Relaxed structures from a DFT study of AlMe3 adsorbed on hydroxylated bixbyite In2O3(111), with 3.4 bridging OH per nm²

They can include metastable forms and reference structures, such as a clean host or a free molecule. Learned potentials proposed many of the starting structures, and made any amorphous part.

A slab (AlC3H21In48O78), relaxed in r2SCAN+rVV10 with the first 49 atoms held:
151
Lattice="14.3236 0 0 -7.1618 12.4046 0 0 0 32" pbc="T T F"
H 4.276 0.312 5.001
H 11.913 3.546 5
H 5.291 8.563 5
H 0.086 6.326 5.257
H -1.729 9.163 5.256
H 1.632 9.319 5.257
O 4.125 0.157 5.938
O 12.12 3.493 5.937
O 5.232 8.755 5.94
O -0.043 6.332 6.211
O 1.694 9.202 6.211
O -1.659 9.272 6.21
O 3.449 5.996 6.622
O -3.696 6.417 6.621
O 0.241 12.394 6.621
O 8.838 3.029 6.812
O 5.363 3.233 6.812
O 7.277 6.14 6.812
O 10.528 0.131 6.859
O 2.008 3.218 6.858
O 8.942 9.053 6.859
In -1.904 5.331 7.169
In 3.492 8.091 7.17
In -1.595 11.385 7.169
In 3.666 1.933 7.328
In 7.031 1.986 7.265
In 10.812 2.209 7.328
In 9.084 5.096 7.264
In 5.364 5.319 7.264
In 7 8.26 7.328
In -0.003 8.269 7.389
In 1.7 5.216 7.525
In -3.497 8.32 7.525
In 1.79 11.269 7.525
In 0.347 2.245 7.673
In -5.394 10.978 7.673
In 5.04 11.583 7.672
O 1.87 0.644 7.817
O 12.826 1.298 7.816
O 6.782 10.46 7.818
O -0.257 4.351 8.133
O 3.517 10.007 8.134
O -3.268 10.448 8.133
O 5.279 0.783 8.196
O 11.002 4.181 8.196
O 5.197 7.437 8.195
O -1.653 7.294 8.305
O 1.667 7.327 8.305
O -0.021 10.185 8.306
O 7.316 2.24 9.329
O 5.453 4.938 9.321
O 8.722 5.203 9.327
O 10.554 1.846 9.529
O 3.479 2.344 9.518
O 7.447 8.219 9.515
O 1.932 4.885 9.695
O -3.902 8.266 9.689
O 1.958 11.648 9.688
O -5.56 11.137 9.845
O 5.262 11.647 9.843
O 0.288 2.039 9.855
In 2.057 0.875 10.162
In 5.417 1.279 10.206
In 12.539 1.346 10.159
In 10.497 4.042 10.207
In 5.566 7.072 10.201
In 6.885 10.185 10.162
In -0.006 4.16 10.332
In -3.577 10.327 10.309
In 3.574 10.338 10.31
In 7.157 4.128 10.365
In 8.894 6.985 10.444
In 8.759 1.193 10.467
In 3.817 4.216 10.453
In 1.79 6.929 10.462
In -2.055 7.377 10.459
In 0.265 10.482 10.458
O -0.296 6.252 10.816
O 1.894 9.035 10.768
O -1.604 9.517 10.781
O 5.195 9.039 10.945
O -3.263 12.381 10.937
O -1.935 3.391 10.968
O 6.876 0.041 11.136
O 3.78 6.415 11.117
O 10.836 5.915 11.155
O 5.595 3.037 11.373
O 8.884 3.322 11.375
O 6.995 6.028 11.364
O 12.642 0.921 12.295
O 1.65 0.984 12.294
O 7.179 10.483 12.304
O 3.309 4.066 12.446
O 8.986 7.514 12.434
O 9.129 0.844 12.471
O -3.881 10.199 12.473
O 3.608 10.665 12.485
O 0.224 4.002 12.552
O 1.544 6.987 12.75
O -1.886 7.584 12.791
O 0.358 10.184 12.812
In -0.307 6.092 13.045
In 2.116 9.093 12.956
In -1.781 9.667 12.96
In -1.672 3.002 13.098
In 5.359 9.415 13.11
In -3.67 12.34 13.098
In -7.158 12.396 13.199
In 3.521 6.054 13.312
In 10.595 6.395 13.303
In 0.162 12.399 13.331
In 8.959 2.952 13.446
In 5.228 3.159 13.447
In 7.266 6.297 13.437
In 10.832 0.168 13.467
In 1.892 2.931 13.466
In 8.738 9.318 13.454
O 3.793 8.145 13.779
O -1.788 11.598 13.772
O 7.051 2.118 13.886
O -2.063 5.023 13.908
O 8.954 5.063 13.868
O 5.474 5.228 13.87
O 3.677 1.829 14.026
O 10.901 2.274 14.03
O 6.908 8.304 14.041
O 0.041 1.902 14.352
O -5.492 11.414 14.389
O 5.461 11.461 14.397
O -4.088 8.194 14.634
O 2.269 4.758 14.686
O 1.928 11.892 14.692
H 0.808 6.857 15.198
H -0.12 1.995 15.3
H -5.419 11.533 15.342
H -0.65 7.864 15.35
H 5.528 11.345 15.351
C -0.232 6.869 15.539
H 2.277 4.814 15.645
H -4.169 8.006 15.574
H 1.864 12.008 15.644
Al -1.631 5.353 15.665
H 10.156 5.877 16.188
H 0.243 3.599 16.299
H -1.394 2.892 16.495
C -0.792 3.806 16.587
H -0.119 6.808 16.635
C -3.201 6.002 16.687
H -3.11 7.046 17.008
H 11.051 5.411 17.608
H -0.769 4.032 17.66

A slab (AlC3H21In48O78), relaxed in r2SCAN+rVV10 with the first 49 atoms held:
151
Lattice="14.3236 0 0 -7.1618 12.4046 0 0 0 32" pbc="T T F"
H 4.276 0.312 5.001
H 11.913 3.546 5
H 5.291 8.563 5
H 0.086 6.326 5.257
H -1.729 9.163 5.256
H 1.632 9.319 5.257
O 4.125 0.157 5.938
O 12.12 3.493 5.937
O 5.232 8.755 5.94
O -0.043 6.332 6.211
O 1.694 9.202 6.211
O -1.659 9.272 6.21
O 3.449 5.996 6.622
O -3.696 6.417 6.621
O 0.241 12.394 6.621
O 8.838 3.029 6.812
O 5.363 3.233 6.812
O 7.277 6.14 6.812
O 10.528 0.131 6.859
O 2.008 3.218 6.858
O 8.942 9.053 6.859
In -1.904 5.331 7.169
In 3.492 8.091 7.17
In -1.595 11.385 7.169
In 3.666 1.933 7.328
In 7.031 1.986 7.265
In 10.812 2.209 7.328
In 9.084 5.096 7.264
In 5.364 5.319 7.264
In 7 8.26 7.328
In -0.003 8.269 7.389
In 1.7 5.216 7.525
In -3.497 8.32 7.525
In 1.79 11.269 7.525
In 0.347 2.245 7.673
In -5.394 10.978 7.673
In 5.04 11.583 7.672
O 1.87 0.644 7.817
O 12.826 1.298 7.816
O 6.782 10.46 7.818
O -0.257 4.351 8.133
O 3.517 10.007 8.134
O -3.268 10.448 8.133
O 5.279 0.783 8.196
O 11.002 4.181 8.196
O 5.197 7.437 8.195
O -1.653 7.294 8.305
O 1.667 7.327 8.305
O -0.021 10.185 8.306
O 7.315 2.247 9.326
O 5.456 4.947 9.327
O 8.72 5.222 9.333
O 10.555 1.842 9.524
O 3.481 2.344 9.52
O 7.447 8.211 9.529
O 1.939 4.88 9.687
O -3.911 8.28 9.698
O 1.96 11.649 9.685
O 0.29 2.02 9.846
O 5.268 11.644 9.849
O -5.559 11.138 9.852
In 2.059 0.875 10.167
In 5.421 1.284 10.205
In 12.536 1.345 10.17
In 10.502 4.056 10.209
In 5.564 7.067 10.207
In 6.892 10.18 10.165
In 0.001 4.136 10.313
In -3.569 10.336 10.307
In 3.572 10.339 10.304
In 7.164 4.136 10.367
In 8.762 1.201 10.462
In 3.819 4.216 10.454
In 1.782 6.926 10.45
In 8.895 6.993 10.487
In -2.059 7.394 10.457
In 0.27 10.492 10.453
O -0.297 6.247 10.773
O 1.893 9.027 10.765
O -1.596 9.528 10.768
O 5.197 9.041 10.945
O -3.26 12.386 10.943
O -1.937 3.389 10.951
O 6.881 0.05 11.132
O 10.819 5.948 11.148
O 3.76 6.418 11.114
O 5.6 3.043 11.37
O 8.889 3.322 11.369
O 6.989 6.032 11.396
O 12.663 0.929 12.311
O 1.656 0.976 12.303
O 7.193 10.437 12.332
O 9.14 0.845 12.465
O 0.272 3.94 12.488
O 3.326 4.068 12.454
O 8.95 7.493 12.511
O -3.853 10.192 12.473
O 3.598 10.68 12.475
O 1.489 6.983 12.8
O -1.861 7.621 12.797
O 0.374 10.205 12.8
In 2.109 9.089 12.944
In -0.341 6.027 12.956
In -1.752 9.686 12.952
In -1.68 3.049 13.114
In 5.338 9.46 13.088
In -3.657 12.348 13.11
In -7.147 12.395 13.209
In 7.337 0.005 13.331
In 3.497 6.047 13.308
In -3.662 6.35 13.335
In 8.979 2.932 13.443
In 5.239 3.162 13.444
In 10.844 0.176 13.473
In 1.899 2.929 13.465
In 7.306 6.231 13.483
In 8.804 9.328 13.484
O 3.808 8.136 13.695
O -1.997 5.053 13.771
O -1.773 11.612 13.77
O 7.059 2.123 13.878
O 9 5.024 13.856
O 5.469 5.236 13.872
O 3.685 1.841 14.032
O 10.909 2.259 14.038
O 6.881 8.32 14.161
O 0.042 1.93 14.4
O -5.454 11.423 14.357
O 5.479 11.44 14.387
O 2.185 4.788 14.684
O -4.076 8.131 14.686
O 1.938 11.896 14.685
H 5.544 11.25 15.332
H -5.446 11.438 15.323
H -0.086 1.924 15.355
H 2.346 4.777 15.631
H -4.273 7.974 15.615
H 1.885 11.976 15.642
Al 6.754 8.258 16.018
H 6.734 5.611 16.227
H 8.416 6.129 16.205
H 4.411 9.519 16.193
H 4.224 7.803 16.41
C 7.406 6.434 16.501
H -5.321 9.743 16.516
C 4.901 8.635 16.623
H 7.521 10.709 16.652
C 7.939 9.7 16.78
H 7.415 6.439 17.6
H 4.899 8.784 17.71
H 7.923 9.53 17.865

A slab (AlC3H21In48O78), relaxed in r2SCAN+rVV10 with the first 49 atoms held:
151
Lattice="14.3236 0 0 -7.1618 12.4046 0 0 0 32" pbc="T T F"
H 4.276 0.312 5.001
H 11.913 3.546 5
H 5.291 8.563 5
H 0.086 6.326 5.257
H -1.729 9.163 5.256
H 1.632 9.319 5.257
O 4.125 0.157 5.938
O 12.12 3.493 5.937
O 5.232 8.755 5.94
O -0.043 6.332 6.211
O 1.694 9.202 6.211
O -1.659 9.272 6.21
O 3.449 5.996 6.622
O -3.696 6.417 6.621
O 0.241 12.394 6.621
O 8.838 3.029 6.812
O 5.363 3.233 6.812
O 7.277 6.14 6.812
O 10.528 0.131 6.859
O 2.008 3.218 6.858
O 8.942 9.053 6.859
In -1.904 5.331 7.169
In 3.492 8.091 7.17
In -1.595 11.385 7.169
In 3.666 1.933 7.328
In 7.031 1.986 7.265
In 10.812 2.209 7.328
In 9.084 5.096 7.264
In 5.364 5.319 7.264
In 7 8.26 7.328
In -0.003 8.269 7.389
In 1.7 5.216 7.525
In -3.497 8.32 7.525
In 1.79 11.269 7.525
In 0.347 2.245 7.673
In -5.394 10.978 7.673
In 5.04 11.583 7.672
O 1.87 0.644 7.817
O 12.826 1.298 7.816
O 6.782 10.46 7.818
O -0.257 4.351 8.133
O 3.517 10.007 8.134
O -3.268 10.448 8.133
O 5.279 0.783 8.196
O 11.002 4.181 8.196
O 5.197 7.437 8.195
O -1.653 7.294 8.305
O 1.667 7.327 8.305
O -0.021 10.185 8.306
O 7.306 2.252 9.328
O 5.437 4.941 9.333
O 8.716 5.212 9.325
O 10.549 1.844 9.52
O 3.484 2.345 9.529
O 7.446 8.221 9.524
O 1.942 4.878 9.698
O -3.911 8.279 9.685
O 1.961 11.645 9.687
O -5.561 11.146 9.849
O 5.262 11.646 9.846
O 0.291 2.022 9.851
In 2.057 0.88 10.166
In 5.416 1.285 10.208
In 12.531 1.347 10.166
In 10.497 4.053 10.205
In 5.555 7.067 10.208
In 6.885 10.185 10.171
In -0.01 4.146 10.307
In -3.583 10.33 10.304
In 3.575 10.339 10.313
In 7.155 4.137 10.367
In 8.758 1.2 10.455
In 3.815 4.208 10.487
In 1.783 6.926 10.457
In 8.898 6.989 10.462
In -2.064 7.393 10.453
In 0.268 10.486 10.451
O -0.297 6.259 10.767
O 1.896 9.025 10.774
O -1.607 9.532 10.766
O -1.939 3.389 10.943
O -3.271 12.386 10.945
O 5.19 9.033 10.951
O 6.88 0.048 11.115
O 10.835 5.935 11.132
O 3.758 6.397 11.147
O 5.6 3.038 11.396
O 8.883 3.329 11.37
O 6.997 6.038 11.368
O 12.645 0.947 12.303
O 1.683 1.012 12.332
O 7.183 10.503 12.311
O 9.133 0.847 12.455
O 0.257 3.973 12.473
O 3.355 4.005 12.511
O 9.018 7.494 12.464
O -3.891 10.181 12.475
O 3.609 10.671 12.488
O 1.488 6.983 12.797
O -1.868 7.627 12.799
O 0.364 10.204 12.8
In -1.769 9.687 12.944
In -0.355 6.045 12.952
In 2.108 9.096 12.956
In -1.709 3.064 13.11
In 5.357 9.426 13.114
In -3.705 12.299 13.089
In -0.004 0.018 13.209
In 7.333 0.006 13.309
In 3.489 6.059 13.334
In 10.646 6.352 13.33
In 8.961 2.957 13.444
In 7.29 6.311 13.443
In 10.833 0.181 13.466
In 1.838 2.962 13.483
In 5.269 3.213 13.483
In 8.744 9.304 13.472
O -1.793 11.636 13.697
O -2.013 5.064 13.769
O 3.779 8.15 13.771
O 7.049 2.119 13.872
O 8.951 5.053 13.878
O 5.468 5.283 13.855
O 10.882 2.272 14.033
O 6.908 8.319 14.037
O 3.672 1.801 14.162
O -0.009 1.971 14.357
O -5.491 11.431 14.387
O 5.464 11.476 14.4
O 2.153 4.812 14.685
O -4.114 8.136 14.685
O 1.917 11.904 14.684
H -0.025 1.971 15.323
H -5.357 11.583 15.332
H 5.533 11.369 15.355
H 2.388 4.718 15.614
H -4.157 8.05 15.642
H 1.847 12.048 15.632
Al 3.785 1.723 16.018
H 6.09 3.026 16.225
H 4.802 4.225 16.206
H -3.303 11.468 16.196
H -1.722 12.162 16.415
H 1.375 2.932 16.512
C 5.043 3.197 16.501
C -2.782 12.334 16.625
H 1.279 1.168 16.658
C 1.945 2.035 16.78
H 5.035 3.202 17.6
H -2.913 12.259 17.712
H 2.102 2.112 17.864

A slab (AlC3H21In48O78), relaxed in r2SCAN+rVV10 with the first 49 atoms held:
151
Lattice="14.3236 0 0 -7.1618 12.4046 0 0 0 32" pbc="T T F"
H 4.276 0.312 5.001
H 11.913 3.546 5
H 5.291 8.563 5
H 0.086 6.326 5.257
H -1.729 9.163 5.256
H 1.632 9.319 5.257
O 4.125 0.157 5.938
O 12.12 3.493 5.937
O 5.232 8.755 5.94
O -0.043 6.332 6.211
O 1.694 9.202 6.211
O -1.659 9.272 6.21
O 3.449 5.996 6.622
O -3.696 6.417 6.621
O 0.241 12.394 6.621
O 8.838 3.029 6.812
O 5.363 3.233 6.812
O 7.277 6.14 6.812
O 10.528 0.131 6.859
O 2.008 3.218 6.858
O 8.942 9.053 6.859
In -1.904 5.331 7.169
In 3.492 8.091 7.17
In -1.595 11.385 7.169
In 3.666 1.933 7.328
In 7.031 1.986 7.265
In 10.812 2.209 7.328
In 9.084 5.096 7.264
In 5.364 5.319 7.264
In 7 8.26 7.328
In -0.003 8.269 7.389
In 1.7 5.216 7.525
In -3.497 8.32 7.525
In 1.79 11.269 7.525
In 0.347 2.245 7.673
In -5.394 10.978 7.673
In 5.04 11.583 7.672
O 1.87 0.644 7.817
O 12.826 1.298 7.816
O 6.782 10.46 7.818
O -0.257 4.351 8.133
O 3.517 10.007 8.134
O -3.268 10.448 8.133
O 5.279 0.783 8.196
O 11.002 4.181 8.196
O 5.197 7.437 8.195
O -1.653 7.294 8.305
O 1.667 7.327 8.305
O -0.021 10.185 8.306
O 7.318 2.255 9.344
O 5.474 4.966 9.354
O 8.741 5.228 9.361
O 10.537 1.86 9.548
O 3.489 2.339 9.549
O 7.458 8.213 9.571
O 1.947 4.889 9.706
O -3.907 8.262 9.739
O 1.951 11.641 9.687
O 5.237 11.655 9.844
O 0.284 2.028 9.864
O -5.554 11.131 9.863
In 12.533 1.349 10.148
In 6.857 10.205 10.112
In 2.051 0.871 10.174
In 5.409 1.283 10.211
In 10.49 4.027 10.197
In 5.571 7.081 10.204
In 0.003 4.146 10.307
In -3.568 10.338 10.305
In 3.56 10.331 10.301
In 8.745 1.173 10.445
In 7.169 4.143 10.376
In 1.817 6.937 10.443
In -2.033 7.386 10.418
In 0.262 10.479 10.441
In 3.826 4.219 10.473
In 8.904 6.998 10.535
O -0.291 6.26 10.814
O 1.881 9.031 10.794
O -1.604 9.495 10.807
O 5.183 9.044 10.95
O -1.942 3.407 10.979
O -3.267 12.371 10.982
O 6.858 0.029 11.145
O 10.848 5.92 11.175
O 3.791 6.421 11.151
O 5.618 3.048 11.399
O 8.886 3.385 11.443
O 7.056 6.077 11.427
O 12.623 0.926 12.303
O 1.65 0.995 12.339
O 7.11 10.558 12.254
O 9.121 0.801 12.45
O 0.259 3.964 12.513
O 3.343 4.077 12.489
O -3.887 10.151 12.53
O 3.58 10.673 12.493
O 9.081 7.453 12.729
O 1.545 6.989 12.802
O 0.361 10.197 12.838
O -1.846 7.579 12.939
In -0.254 6.038 12.975
In 2.107 9.091 12.979
In -1.737 9.675 12.96
In -1.66 2.978 13.091
In 5.3 9.458 13.099
In -3.666 12.358 13.135
In -0.018 0.045 13.224
In -3.573 6.3 13.249
In 3.503 6.062 13.344
In 8.602 9.44 13.269
In 0.135 12.366 13.343
In 8.929 2.766 13.425
In 10.834 0.158 13.482
In 1.903 2.94 13.487
In 5.226 3.152 13.466
In 7.158 6.378 13.485
O 3.794 8.149 13.807
O -1.812 11.582 13.816
O 7.021 2.066 13.93
O -1.922 4.983 13.944
O 5.467 5.235 13.949
O 10.888 2.277 14.042
O 8.882 4.955 14.029
O 6.9 8.398 14.044
O 3.67 1.842 14.082
O -0.015 1.963 14.426
O -5.538 11.395 14.404
O 5.46 11.476 14.417
O 2.155 4.787 14.712
O 1.923 11.945 14.715
H 9.103 5.03 14.971
H -0.21 1.979 15.371
H 5.515 11.338 15.37
H -5.506 11.462 15.366
O -3.483 6.43 15.479
H -0.643 7.784 15.535
H 2.329 4.745 15.658
Al -1.916 5.49 15.699
H 0.532 6.477 15.697
H 1.866 12.027 15.671
H -3.187 8.461 15.854
C -0.467 6.809 16.006
H 9.451 7.885 15.951
C -3.828 7.624 16.16
H 11.646 3.16 16.463
C -2.06 3.95 16.903
H -1.07 3.524 17.109
H -0.38 7.002 17.084
H -3.725 7.494 17.241
H 11.836 4.197 17.881

The free adsorbate (AlC3H9), relaxed in r2SCAN+rVV10:
13
AlC3H9
Al 0 -0.005 -0.018
C 0.639 -1.831 0.251
H -0.157 -2.576 0.189
H 1.075 -1.93 1.253
H 1.426 -2.117 -0.451
C 1.221 1.385 -0.643
H 2.068 0.996 -1.212
H 1.644 1.924 0.213
H 0.721 2.14 -1.255
C -1.862 0.44 0.373
H -2.482 0.266 -0.514
H -2.288 -0.178 1.167
H -2.005 1.488 0.647
